Relaxed structures: P4/mmm MnAl(001) on Fd-3m ZnAl2O4(110)

6 cells of MnAl(001) on 1 of ZnAl2O4(110), with [100] along [1-10]; the film is strained by +2.1% and −3.7% in the plane and +0.9% along its normal. The learned potential PET-MAD placed the film on the substrate, for up to three pairs of terminations. DFT then relaxed up to 6 Å on each side of the interface, with the rest of the substrate held and the rest of the film rigid, and the same atoms of each slab alone.

The interface (52 Al, 24 Mn, 56 O and 14 Zn atoms), relaxed in r2SCAN+rVV10:
146
Lattice="5.7 0 0 0 8.0611 0 0 0 48" pbc="T T F"
O 2.866 4.608 7.082
O 2.851 1.198 7.566
Al 2.853 3.015 7.613
Zn 2.852 5.989 8.391
O 1.526 2.832 8.839
O 4.173 2.827 8.847
O 1.37 7.19 8.836
O 4.332 7.191 8.839
Al 1.566 0.882 8.907
Al 4.135 0.881 8.912
Zn 5.697 3.913 8.971
O 0.002 0.923 9.898
Al 0.001 7.003 10.04
O 2.848 1.16 10.188
Al 2.848 3.041 10.307
O 2.85 4.896 10.344
O 0 5.151 10.346
Zn 0 1.968 11.61
Al 1.438 5.068 11.619
Al 4.261 5.068 11.618
O 1.243 6.94 11.623
O 4.456 6.94 11.624
O 1.558 3.135 11.651
O 4.139 3.135 11.652
Zn 2.85 7.971 11.69
O 2.85 4.924 12.888
O 0 5.153 12.888
Al 2.85 3.023 13.05
Al 0 7.053 13.05
O 0 0.893 13.212
O 2.85 1.122 13.212
Al 1.425 1.008 14.475
Al 4.275 1.008 14.475
O 1.587 2.908 14.475
O 4.113 2.908 14.475
Zn 0 4.03 14.475
Zn 2.85 6.046 14.475
O 1.263 7.168 14.475
O 4.437 7.168 14.475
O 0 0.893 15.738
O 2.85 1.122 15.738
Al 2.85 3.023 15.9
Al 0 7.053 15.9
O 2.85 4.924 16.062
O 0 5.153 16.062
Zn 2.85 0 17.325
Zn 0 2.015 17.325
O 1.587 3.137 17.325
O 4.113 3.137 17.325
Al 1.425 5.038 17.325
Al 4.275 5.038 17.325
O 1.263 6.939 17.325
O 4.437 6.939 17.325
O 2.85 4.924 18.588
O 0 5.153 18.588
Al 2.85 3.023 18.75
Al 0 7.053 18.75
O 0 0.893 18.912
O 2.85 1.122 18.912
Al 1.425 1.008 20.175
Al 4.275 1.008 20.175
O 1.587 2.908 20.175
O 4.113 2.908 20.175
Zn 0 4.03 20.175
Zn 2.85 6.046 20.175
O 1.263 7.168 20.175
O 4.437 7.168 20.175
O 0 0.893 21.438
O 2.85 1.122 21.438
Al 2.85 3.023 21.6
Al 0 7.053 21.6
O 2.85 4.924 21.762
O 0 5.153 21.762
Zn 2.85 7.971 22.939
Zn 0 1.999 23.039
O 1.57 3.131 22.974
O 4.13 3.131 22.973
Al 1.405 5.036 23.042
Al 4.295 5.036 23.043
O 1.246 6.921 23.068
O 4.454 6.921 23.067
Al 2.85 3.017 24.327
O 2.85 4.907 24.253
O 0 5.117 24.388
O 2.85 1.107 24.473
Al 0 6.972 24.614
O 0 0.868 24.66
Al 1.493 0.986 25.724
Al 4.207 0.986 25.724
O 1.554 2.87 25.698
O 4.146 2.87 25.698
Zn 2.85 6.09 25.765
O 1.322 7.248 25.949
O 4.378 7.248 25.95
Zn 0 4.061 26.291
O 2.85 1.157 27.044
Al 2.85 3.087 26.978
O 2.85 4.848 27.245
Mn 1.343 7.282 28.261
Mn 4.362 7.28 28.258
Mn 1.367 4.567 28.613
Mn 4.333 4.567 28.613
Mn 1.364 1.873 28.748
Mn 4.338 1.873 28.747
Al 2.851 0.509 30.438
Al 2.851 3.228 30.439
Al 0.001 5.941 30.41
Al 2.851 5.94 30.403
Al 0.001 0.504 30.463
Al 0.001 3.244 30.473
Mn 1.426 1.884 32.242
Mn 4.276 1.884 32.242
Mn 1.424 4.58 32.235
Mn 4.277 4.58 32.235
Mn 1.427 7.249 32.26
Mn 4.275 7.249 32.261
Al 0.001 0.54 34.038
Al 2.851 0.54 34.038
Al 0.001 3.227 34.038
Al 2.851 3.227 34.038
Al 0.001 5.914 34.038
Al 2.851 5.914 34.038
Mn 1.426 1.884 35.813
Mn 4.276 1.884 35.813
Mn 1.426 4.571 35.813
Mn 4.276 4.571 35.813
Mn 1.426 7.258 35.813
Mn 4.276 7.258 35.813
Al 0.001 0.54 37.589
Al 2.851 0.54 37.589
Al 0.001 3.227 37.589
Al 2.851 3.227 37.589
Al 0.001 5.914 37.589
Al 2.851 5.914 37.589
Mn 1.426 1.884 39.364
Mn 4.276 1.884 39.364
Mn 1.426 4.571 39.364
Mn 4.276 4.571 39.364
Mn 1.426 7.258 39.364
Mn 4.276 7.258 39.364
Al 0.001 0.54 41.139
Al 2.851 0.54 41.139
Al 0.001 3.227 41.139
Al 2.851 3.227 41.139
Al 0.001 5.914 41.139
Al 2.851 5.914 41.139

The strained slab of P4/mmm MnAl(001) alone (24 Al and 24 Mn atoms), relaxed in r2SCAN+rVV10:
48
Lattice="5.7 0 0 0 8.0611 0 0 0 25.6" pbc="T T F"
Mn 1.425 1.787 6.586
Mn 4.275 1.787 6.586
Mn 1.425 4.474 6.586
Mn 4.275 4.474 6.586
Mn 1.425 7.161 6.586
Mn 4.275 7.161 6.586
Al 0 0.444 8.362
Al 2.85 0.444 8.362
Al 0 3.131 8.362
Al 2.85 3.131 8.362
Al 0 5.818 8.362
Al 2.85 5.818 8.362
Mn 1.425 1.787 10.137
Mn 4.275 1.787 10.137
Mn 1.425 4.474 10.137
Mn 4.275 4.474 10.137
Mn 1.425 7.161 10.137
Mn 4.275 7.161 10.137
Al 0 0.444 11.912
Al 2.85 0.444 11.912
Al 0 3.131 11.912
Al 2.85 3.131 11.912
Al 0 5.818 11.912
Al 2.85 5.818 11.912
Mn 1.425 1.787 13.688
Mn 4.275 1.787 13.688
Mn 1.425 4.474 13.688
Mn 4.275 4.474 13.688
Mn 1.425 7.161 13.688
Mn 4.275 7.161 13.688
Al 0 0.444 15.463
Al 2.85 0.444 15.463
Al 0 3.131 15.463
Al 2.85 3.131 15.463
Al 0 5.818 15.463
Al 2.85 5.818 15.463
Mn 1.425 1.787 17.238
Mn 4.275 1.787 17.238
Mn 1.425 4.474 17.238
Mn 4.275 4.474 17.238
Mn 1.425 7.161 17.238
Mn 4.275 7.161 17.238
Al 0 0.444 19.014
Al 2.85 0.444 19.014
Al 0 3.131 19.014
Al 2.85 3.131 19.014
Al 0 5.818 19.014
Al 2.85 5.818 19.014

The interface (52 Al, 24 Mn, 56 O and 14 Zn atoms), relaxed in r2SCAN+rVV10:
146
Lattice="5.7 0 0 0 8.0611 0 0 0 48" pbc="T T F"
O 2.866 4.608 6.822
O 2.851 1.198 7.306
Al 2.853 3.015 7.354
Zn 2.852 5.989 8.131
Al 1.566 0.882 8.648
O 1.526 2.832 8.58
O 4.173 2.827 8.587
O 1.37 7.19 8.577
O 4.332 7.191 8.58
Al 4.135 0.881 8.652
Zn 5.697 3.913 8.712
O 0.002 0.923 9.638
Al 0.001 7.003 9.78
O 2.848 1.16 9.928
Al 2.848 3.041 10.047
O 2.85 4.896 10.085
O 0 5.151 10.086
Zn 0 1.968 11.351
O 1.558 3.135 11.392
O 4.139 3.135 11.393
Al 1.438 5.068 11.36
Al 4.261 5.068 11.359
O 1.243 6.94 11.364
O 4.456 6.94 11.364
Zn 2.85 7.971 11.43
O 2.85 4.924 12.629
O 0 5.153 12.629
Al 2.85 3.023 12.791
Al 0 7.053 12.791
O 0 0.893 12.953
O 2.85 1.122 12.953
Al 1.425 1.008 14.216
Al 4.275 1.008 14.216
O 1.587 2.908 14.216
O 4.113 2.908 14.216
Zn 0 4.03 14.216
Zn 2.85 6.046 14.216
O 1.263 7.168 14.216
O 4.437 7.168 14.216
O 0 0.893 15.479
O 2.85 1.122 15.479
Al 2.85 3.023 15.641
Al 0 7.053 15.641
O 2.85 4.924 15.803
O 0 5.153 15.803
Zn 2.85 0 17.066
Zn 0 2.015 17.066
O 1.587 3.137 17.066
O 4.113 3.137 17.066
Al 1.425 5.038 17.066
Al 4.275 5.038 17.066
O 1.263 6.939 17.066
O 4.437 6.939 17.066
O 2.85 4.924 18.329
O 0 5.153 18.329
Al 2.85 3.023 18.491
Al 0 7.053 18.491
O 0 0.893 18.653
O 2.85 1.122 18.653
Al 1.425 1.008 19.916
Al 4.275 1.008 19.916
O 1.587 2.908 19.916
O 4.113 2.908 19.916
Zn 0 4.03 19.916
Zn 2.85 6.046 19.916
O 1.263 7.168 19.916
O 4.437 7.168 19.916
O 0 0.893 21.179
O 2.85 1.122 21.179
Al 2.85 3.023 21.341
Al 0 7.053 21.341
O 2.85 4.924 21.503
O 0 5.153 21.503
O 1.572 3.136 22.716
O 4.128 3.136 22.716
Zn 2.85 7.978 22.704
Zn 0 2.007 22.768
Al 1.414 5.049 22.784
Al 4.286 5.049 22.785
O 1.244 6.929 22.786
O 4.456 6.929 22.787
O 2.85 4.908 24.036
Al 2.85 3.018 24.051
O 0 5.119 24.111
O 2.85 1.129 24.251
Al 0 6.99 24.335
O 0 0.91 24.405
Al 1.486 0.955 25.472
Al 4.215 0.956 25.472
O 1.536 2.863 25.453
O 4.165 2.864 25.453
O 1.344 7.248 25.59
O 4.357 7.248 25.589
Zn 2.85 6.077 25.656
Zn 0 4.171 25.919
Al 2.85 3.092 26.618
O 2.851 1.25 26.886
O 2.851 4.742 27.122
Al 0.002 4.341 28.497
Al 0.002 1.615 28.619
Al 0.002 7.01 28.669
Al 2.852 1.508 28.759
Al 2.852 4.409 28.883
Al 2.852 6.983 29.069
Mn 1.377 2.965 30.349
Mn 4.327 2.965 30.349
Mn 1.36 0.305 30.432
Mn 4.345 0.305 30.432
Mn 1.338 5.635 30.445
Mn 4.366 5.635 30.445
Al 2.852 1.635 32.143
Al 2.852 4.304 32.134
Al 2.852 6.997 32.137
Al 0.002 1.637 32.195
Al 0.002 4.298 32.198
Al 0.002 6.999 32.207
Mn 1.427 0.281 33.952
Mn 4.277 0.281 33.952
Mn 1.427 2.968 33.952
Mn 4.277 2.968 33.952
Mn 1.427 5.655 33.952
Mn 4.277 5.655 33.952
Al 0.002 1.625 35.728
Al 2.852 1.625 35.728
Al 0.002 4.312 35.728
Al 2.852 4.312 35.728
Al 0.002 6.999 35.728
Al 2.852 6.999 35.728
Mn 1.427 0.281 37.503
Mn 4.277 0.281 37.503
Mn 1.427 2.968 37.503
Mn 4.277 2.968 37.503
Mn 1.427 5.655 37.503
Mn 4.277 5.655 37.503
Al 0.002 1.625 39.278
Al 2.852 1.625 39.278
Al 0.002 4.312 39.278
Al 2.852 4.312 39.278
Al 0.002 6.999 39.278
Al 2.852 6.999 39.278
Mn 1.427 0.281 41.054
Mn 4.277 0.281 41.054
Mn 1.427 2.968 41.054
Mn 4.277 2.968 41.054
Mn 1.427 5.655 41.054
Mn 4.277 5.655 41.054

The strained slab of P4/mmm MnAl(001) alone (24 Al and 24 Mn atoms), relaxed in r2SCAN+rVV10:
48
Lattice="5.7 0 0 0 8.0611 0 0 0 25.6" pbc="T T F"
Al 0.009 1.638 6.616
Al 2.859 1.638 6.616
Al 0.009 4.325 6.616
Al 2.859 4.325 6.616
Al 0.009 7.012 6.616
Al 2.859 7.012 6.616
Mn 1.434 0.295 8.339
Mn 4.284 0.295 8.339
Mn 1.434 2.982 8.339
Mn 4.284 2.982 8.339
Mn 1.434 5.669 8.339
Mn 4.284 5.669 8.339
Al 0.009 1.638 10.136
Al 2.859 1.638 10.136
Al 0.009 4.325 10.136
Al 2.859 4.325 10.136
Al 0.009 7.012 10.136
Al 2.859 7.012 10.136
Mn 1.434 0.295 11.912
Mn 4.284 0.295 11.912
Mn 1.434 2.982 11.912
Mn 4.284 2.982 11.912
Mn 1.434 5.669 11.912
Mn 4.284 5.669 11.912
Al 0.009 1.638 13.688
Al 2.859 1.638 13.688
Al 0.009 4.325 13.688
Al 2.859 4.325 13.688
Al 0.009 7.012 13.688
Al 2.859 7.012 13.688
Mn 1.434 0.295 15.463
Mn 4.284 0.295 15.463
Mn 1.434 2.982 15.463
Mn 4.284 2.982 15.463
Mn 1.434 5.669 15.463
Mn 4.284 5.669 15.463
Al 0.009 1.638 17.238
Al 2.859 1.638 17.238
Al 0.009 4.325 17.238
Al 2.859 4.325 17.238
Al 0.009 7.012 17.238
Al 2.859 7.012 17.238
Mn 1.434 0.295 19.014
Mn 4.284 0.295 19.014
Mn 1.434 2.982 19.014
Mn 4.284 2.982 19.014
Mn 1.434 5.669 19.014
Mn 4.284 5.669 19.014
